Relaxed structures: amorphous Si81Al19 oxynitride with 30% N

A learned potential made each cell by melting and quenching, and DFT then relaxed it at 0 K.

A cell of the glass, with its volume free (Al7N19O44Si31), relaxed in r2SCAN+rVV10:
101
Lattice="10.9608 0 0 0 10.9608 0 0 0 10.9608" pbc="T T T"
Si 6.498 0.491 0.052
Si 8.979 1.794 0.395
O 3.262 4.315 0.518
Si 8.905 4.642 0.476
N 1.476 1.151 0.619
O 7.65 5.62 0.711
N 3.36 10.498 0.895
Si 4.942 10.117 1.269
Si 4.127 7.387 1.468
N 5.85 0.675 1.644
N 5.13 5.999 1.674
O 9.805 1.793 1.77
O 9.785 4.398 1.817
Si 2.43 0.61 1.875
Si 4.212 4.535 1.852
O 5.386 3.406 1.955
Si 6.824 6.109 2.022
N 4.925 8.708 2.172
O 7.353 7.647 2.313
O 3.521 1.742 2.383
Si 5.12 1.916 2.59
Si 9.819 3.081 2.754
O 2.975 7.36 2.762
O 3.319 4.71 3.204
O 1.814 0.063 3.314
O 8.423 3.044 3.556
N 7.557 5.59 3.573
O 0.142 3.239 3.728
Si 8.049 7.245 3.732
O 9.639 7.482 3.656
Al 3.978 8.57 3.78
Al 2.617 6.104 3.98
O 5.542 2.027 4.172
O 4.002 10.177 4.365
N 0.851 5.901 4.453
Si 8.054 4.274 4.566
Si 2.739 0.172 4.693
Si 10.852 7.29 4.725
O 2.964 1.785 4.825
O 0.834 8.583 4.775
Si 0.218 4.389 4.895
O 7.3 7.934 4.984
O 3.688 7.279 5.249
Si 5.661 2.75 5.64
O 6.846 3.861 5.551
N 9.527 4.458 5.567
O 10.389 0.066 5.742
O 8.283 1.573 5.856
O 1.455 3.831 5.938
Si 2.841 2.867 5.976
Al 0.601 9.789 6.003
O 6.958 10.285 6.024
O 10.021 7.145 6.13
N 4.291 3.726 6.166
N 2.191 10.633 6.244
Si 6.993 8.725 6.349
Si 9.636 1.104 6.666
Si 7.239 0.707 6.783
Si 4.275 7.349 6.87
O 5.48 8.409 6.855
N 5.828 1.615 6.952
Si 9.539 3.872 7.205
N 10.447 2.429 7.277
O 5 5.973 7.311
O 8.159 8.431 7.437
N 2.573 2.173 7.475
Si 9.732 7.98 7.478
N 0.047 9.087 7.592
Si 2.459 0.509 7.674
Si 4.552 4.494 7.715
Al 1.032 3.216 7.871
O 10.838 4.781 7.941
N 8.536 0.445 7.998
O 8.228 3.885 8.112
O 3.21 7.607 8.105
O 3.815 0.134 8.628
Al 4.834 1.712 8.574
O 5.585 3.65 8.656
O 3.267 4.526 8.75
O 9.825 7.032 8.778
N 1.307 0.325 9.019
Si 0.536 9.699 9.066
Si 10.798 5.844 9.225
Al 7.179 3.143 9.3
Si 9.076 0.081 9.544
O 1.359 6.295 9.547
Si 2.493 7.474 9.595
O 6.25 1.534 9.729
N 1.242 3.184 9.723
O 1.658 8.838 9.851
O 10.101 9.85 9.9
O 3.72 2.146 10.025
O 10.09 1.458 10.085
Si 2.864 3.575 10.085
Si 0.783 1.642 10.207
Al 2.954 0.407 10.319
O 10.032 5.203 10.451
O 5.755 10.02 10.758
N 8.187 3.19 10.883
O 3.466 7.339 10.913
N 8.168 0.361 10.956

A cell of the glass, with its volume free (Al7N19O44Si31), relaxed in r2SCAN+rVV10:
101
Lattice="10.7326 0 0 0 10.7326 0 0 0 10.7326" pbc="T T T"
N 9.52 8.008 0.058
N 0.342 5.477 0.275
Al 6.79 0.787 0.449
N 3.401 6.912 0.464
O 2.781 9.902 0.508
N 5.042 3.222 0.578
Si 6.868 8.323 0.845
Si 6.709 3.537 0.898
O 2.514 4.416 1.005
Al 3.69 8.6 1.129
N 7.617 2.219 1.24
Al 9.45 2.354 1.315
O 5.526 0.525 1.62
O 5.465 8.682 1.63
O 9.71 0.647 1.735
Si 3.828 3.65 1.677
Si 9.407 7.904 1.764
O 6.83 4.831 1.892
Si 0.084 5.335 1.971
Si 3.054 6.248 2.046
O 7.867 8.292 2.107
O 9.56 6.359 2.223
N 10.382 3.717 2.413
O 3.593 2.286 2.486
N 4.206 5.078 2.549
N 10.56 8.8 2.583
N 1.42 6.345 2.712
Si 4.627 1.05 2.828
O 3.647 7.763 2.808
Si 10.472 10.528 2.847
O 1.223 0.42 2.915
Si 5.803 5.292 3.095
O 3.644 10.559 3.211
Si 5.21 8.237 3.369
O 6.018 6.839 3.493
Si 0.884 7.824 3.542
Si 2.243 10.588 4.041
Si 10.11 3.527 4.07
O 5.437 1.65 4.187
O 6.028 4.325 4.351
N 1.789 8.976 4.445
O 9.913 10.615 4.384
O 9.082 2.341 4.499
N 5.504 9.345 4.518
O 9.469 4.924 4.646
O 0.661 3.155 5.047
O 0.043 7.256 4.979
Si 5.055 3.267 5.124
N 3.467 3.514 5.146
O 2.3 0.959 5.244
Si 9.292 0.97 5.401
Si 2.206 2.601 5.634
Al 6.346 1.184 5.71
O 7.855 0.451 5.835
Si 9.884 6.017 5.754
Al 0.953 8.518 5.981
Si 5.299 9.328 6.138
O 8.604 6.856 6.313
O 5.963 2.738 6.359
O 3.779 9.017 6.644
O 10.206 1.354 6.727
N 0.175 5.212 6.828
O 6.374 8.383 6.836
O 5.442 0.17 6.94
Al 10.687 3.273 6.97
O 1.971 7.26 6.968
O 0.191 9.512 7.05
N 1.719 2.81 7.254
Si 7.548 7.458 7.382
Si 3.122 8.157 7.802
O 9.172 3.428 7.897
Si 1.104 6.099 7.879
Al 0.101 0.168 8.037
O 6.771 6.226 8.108
Si 5.104 0.801 8.547
O 8.285 8.372 8.492
Si 2.364 2.197 8.647
O 4.199 7.254 8.552
N 4.184 2.275 8.734
O 0.095 7.032 8.748
N 1.745 0.629 8.894
O 2.214 8.799 8.948
N 2.19 5.466 9.038
O 4.257 10.308 9.175
O 9.642 10.517 9.315
Si 8.767 3.803 9.388
O 6.405 1.072 9.458
O 4.693 5.022 9.481
Si 5.124 3.459 9.621
Si 7.113 5.786 9.615
N 8.772 5.514 9.735
Si 3.612 6.217 9.657
Si 8.852 9.219 9.734
Si 2.665 10.197 9.657
N 6.912 3.982 9.813
O 1.693 3.008 9.914
Si 10.065 6.53 10.074
O 9.65 2.958 10.411
Si 1.579 4.536 10.358
O 6.633 7.004 10.659
O 7.419 9.663 10.703

A cell of the glass, with its volume free (Al7N19O44Si31), relaxed in r2SCAN+rVV10:
101
Lattice="10.6421 0 0 0 10.6421 0 0 0 10.6421" pbc="T T T"
O 3.792 3.319 0.064
N 6.328 4.584 0.292
O 0.838 9.832 0.383
Si 2.473 9.857 0.419
N 3.394 0.606 0.461
O 8.625 3.082 0.585
Si 4.648 4.63 0.591
O 0.201 1.941 0.745
N 10.162 7.386 0.719
Si 8.595 6.681 0.778
Al 5.28 0.357 0.875
Si 0.739 6.156 1.03
O 7.34 7.671 0.986
Si 3.496 2.133 1.168
O 0.307 4.58 1.336
O 5.46 9.421 1.537
Al 7.604 4.024 1.563
O 2.825 8.858 1.65
Si 0.646 3.053 1.811
N 4.971 1.858 2.002
O 2.238 2.764 2.019
O 4.239 4.869 2.147
O 8.429 5.629 2.111
Si 6.73 8.689 2.11
N 1.673 6.503 2.372
O 7.797 9.761 2.728
Si 2.337 7.987 2.885
N 7.217 3.276 3.171
Al 2.912 5.342 3.162
O 0.007 2.924 3.318
Si 5.844 2.236 3.353
O 6.264 7.726 3.384
O 3.645 7.121 3.581
O 10.254 10.298 3.59
O 9.093 7.836 3.723
Al 8.544 6.225 3.838
Si 8.918 9.416 3.861
O 1.731 8.952 4.039
O 6.176 0.822 4.172
O 2.217 4.042 4.314
Si 4.954 7.822 4.32
O 4.449 9.377 4.31
Si 1.064 2.749 4.523
Si 6.854 4.007 4.65
Si 0.905 10.286 4.576
N 1.656 1.168 4.704
N 5.298 3.25 4.745
O 6.962 5.645 4.688
O 9.688 5.528 4.949
Si 5.248 10.519 5.099
O 8.579 9.809 5.406
O 4.156 0.927 5.768
O 2.52 6.103 5.773
N 4.991 7.197 5.911
Si 4.765 2.435 6.108
O 7.642 3.744 6.062
Al 2.363 4.41 6.126
N 0.863 3.089 6.247
O 0.484 10.017 6.163
N 6.172 9.842 6.312
Si 9.669 6.336 6.353
O 0.145 7.51 6.357
Al 2.228 1.481 6.463
Al 6.607 6.329 6.489
Si 3.369 7.237 6.544
O 3.357 3.001 6.622
O 8.2 6.975 6.631
Si 7.77 10.415 6.642
O 8.18 1.357 6.79
Si 0.784 8.74 7.144
N 2.563 8.667 7.07
O 5.812 2.327 7.313
Si 7.397 2.69 7.267
N 10.143 5.29 7.602
Si 0.394 3.841 7.671
O 2.208 0.553 7.919
O 2.025 4.525 8.008
O 3.528 6.489 8.036
Si 5.92 9.478 7.992
N 6.188 5.585 8.22
Si 3.079 9.877 8.262
N 7.55 9.908 8.286
O 4.623 10.379 8.334
O 7.714 3.434 8.657
O 5.499 8.069 8.736
O 0.168 8.751 8.693
Si 4.991 6.539 8.932
N 10.469 3.491 9.223
Si 2.55 5.59 9.195
Si 10.133 5.245 9.316
Si 7.154 4.787 9.43
O 9.132 1.139 9.467
O 2.838 9.088 9.661
Si 8.043 10.607 9.764
N 8.604 5.692 9.984
N 1.089 5.931 9.96
N 3.993 5.818 10.156
Si 9.71 2.393 10.291
Si 10.405 8.843 10.333
O 6.73 0.462 10.534
O 8.937 9.475 10.508

A cell of the glass, with its volume free (Al7N19O44Si31), relaxed in r2SCAN+rVV10:
101
Lattice="11.1454 0 0 0 11.1454 0 0 0 11.1454" pbc="T T T"
N 5.339 2.97 0.211
O 8.408 10.221 0.346
O 2.434 0.316 0.4
Si 0.83 0.719 0.359
O 4.654 9.712 0.355
Si 7.979 0.633 0.507
N 10.387 8.127 0.505
O 6.244 5.603 0.558
N 0.008 10.412 0.697
Si 1.034 3.604 0.854
N 2.76 3.765 0.9
Si 3.169 10.135 0.915
N 6.227 0.693 1.035
O 2.176 8.88 0.958
Si 9.063 7.306 1.142
Si 0.557 8.844 1.316
N 0.529 2.065 1.368
O 8.969 1.292 1.565
O 9.429 5.816 1.577
Si 5.469 10.407 1.611
Si 5.697 2.236 1.724
O 0.447 4.651 1.933
Si 5.871 5.825 2.136
Al 10.146 2.22 2.397
O 4.499 4.968 2.417
O 8.434 8.025 2.434
O 3.932 10.688 2.362
O 6.984 2.804 2.463
Si 3.501 3.672 2.502
O 5.808 7.373 2.596
O 6.525 9.759 2.557
O 0.638 8.085 2.74
N 4.363 2.231 2.761
Si 10.254 5.104 2.772
O 7.109 5.315 3.047
N 9.359 3.714 3.215
Si 7.035 8.341 3.179
Si 7.665 3.86 3.471
O 2.272 3.663 3.593
Al 3.891 0.817 3.851
O 11.141 1.794 3.981
N 10.699 5.974 4.183
Si 0.702 7.27 4.152
Si 1.456 2.605 4.541
O 2.164 6.701 4.546
O 9.743 10.528 4.499
O 7.33 8.465 4.712
O 4.98 10.967 4.729
N 2.458 1.329 4.947
O 4.888 5.544 4.979
Si 10.285 0.824 5.078
N 7.02 3.698 5.079
O 0.369 8.45 5.201
O 9.026 1.752 5.458
Al 3.303 5.893 5.5
O 0.729 3.598 5.669
Al 10.473 5.002 5.741
Si 10.625 9.677 5.656
O 2.838 9.988 5.847
Si 6.167 5.074 5.851
Si 4.5 10.054 5.986
N 0.287 0.029 6.083
Si 8.089 2.905 6.149
Si 1.976 0.189 6.182
O 5.072 8.58 6.166
Al 6.791 8.177 6.34
O 9.083 4.171 6.505
N 7.079 6.369 6.562
N 2.849 4.844 6.921
O 9.773 9.131 6.869
Si 1.26 4.315 7.247
O 4.142 2.435 7.342
O 4.869 10.972 7.296
N 5.625 4.589 7.446
N 11.081 5.306 7.468
O 7.512 2.346 7.551
O 2.419 0.573 7.707
O 7.425 9.101 7.726
Si 4.098 3.993 7.758
O 8.92 0.251 7.983
Si 3.975 0.962 7.999
Si 8.842 9.767 8.035
Si 6.689 5.77 8.114
O 1.324 3.006 8.206
Al 9.499 4.594 8.295
Si 8.523 1.668 8.689
N 9.786 2.808 8.835
N 7.994 5.291 9.173
O 5.965 6.658 9.317
Si 0.215 2.65 9.355
O 3.728 4.108 9.391
O 9.678 9.439 9.4
O 4.434 1.07 9.535
O 0.519 1.18 9.974
N 7.657 1.351 10.128
Al 5.864 1.489 10.365
Si 7.11 6.172 10.407
O 0.54 3.83 10.476
Si 3.932 3.633 10.871
Si 9.84 9.619 10.979
O 7.993 7.34 11.075

A cell of the glass, with its volume free (Al7N19O44Si31), relaxed in r2SCAN+rVV10:
101
Lattice="11.1703 0 0 0 11.1703 0 0 0 11.1703" pbc="T T T"
O 0.364 7.064 0.107
O 4.619 1.655 0.235
O 11.076 4.05 0.39
O 2.352 2.955 0.614
O 2.839 5.906 0.584
O 8.5 4.037 0.875
Si 4.367 5.655 0.969
N 9.441 7.888 1.035
Si 3.841 2.714 1.179
O 4.65 4.093 1.274
Si 8.193 8.994 1.276
Al 11.138 8.039 1.691
O 8.634 10.512 1.74
O 4.814 6.567 2.211
O 0.386 9.661 2.218
Si 8.748 3.746 2.459
O 7.327 8.441 2.543
O 3.83 2.053 2.631
O 8.769 2.154 2.698
O 10.237 4.352 2.848
Al 9.122 0.524 2.85
N 3.082 8.686 2.929
N 0.606 6.95 3.003
O 7.505 4.452 3.229
Si 4.196 7.444 3.401
N 2.052 0.355 3.564
Si 10.839 5.664 3.609
Si 0.577 10.552 3.559
O 10.394 0.136 3.934
Si 2.909 1.841 3.927
Si 1.832 7.747 3.861
Si 2.912 10.064 3.902
O 9.444 6.364 3.996
Si 6.943 8.637 4.085
O 2 3.179 4.193
O 5.454 8.013 4.238
N 3.025 6.69 4.441
O 6.753 10.238 4.437
Si 6.64 4.387 4.611
O 5.074 4.814 4.632
N 1.393 9.354 4.733
O 4.189 10.487 4.74
O 6.565 2.767 4.906
O 0.438 5.153 4.957
O 3.961 1.927 5.183
N 7.892 8.03 5.326
Si 8.654 6.468 5.356
Si 1.366 3.964 5.461
Si 5.583 10.485 5.538
Al 3.92 5.674 5.629
N 7.494 5.314 5.781
Si 5.412 2.188 5.865
O 0.552 2.896 6.321
O 1.687 0.45 6.533
N 5.952 0.714 6.474
O 2.505 4.637 6.582
O 9.58 6.908 6.649
Al 1.528 9.909 6.603
N 4.865 6.684 6.778
Si 8.693 8.33 6.854
N 5.402 9.564 6.972
O 5.262 3.266 7.079
Al 6.622 6.309 7.071
Si 1.133 1.732 7.299
N 2.857 8.723 7.257
N 9.374 9.736 7.257
Si 4.477 8.184 7.43
O 7.498 7.689 7.949
Si 5.812 10.957 7.888
O 10.981 1.371 8.143
O 2.392 2.488 8.081
Si 2.526 4.111 8.335
N 0.693 9.572 8.351
Si 5.456 3.917 8.514
Si 1.839 8.407 8.517
O 6.353 5.33 8.605
Si 10.177 9.691 8.697
O 7.064 10.33 8.783
N 4.014 4.75 8.897
O 5.007 0.556 9.072
N 5.001 7.883 9.089
Si 4.949 6.199 9.35
O 2.093 7.088 9.3
Al 6.718 8.552 9.352
O 9.87 8.258 9.523
Si 10.325 1.458 9.616
O 6.069 2.907 9.579
N 1.402 4.407 9.573
N 9.557 11.068 9.784
O 9.444 2.858 9.851
Si 5.689 1.482 10.246
Si 7.92 10.738 10.23
O 9.475 5.696 10.261
O 0.485 1.729 10.54
Al 1.609 6 10.574
Si 9.942 7.204 10.744
O 7.1 0.868 10.754
Si 1.101 3.221 10.806
Si 9.589 4.164 10.869
O 5.355 6.04 10.907
N 7.447 9.241 10.917
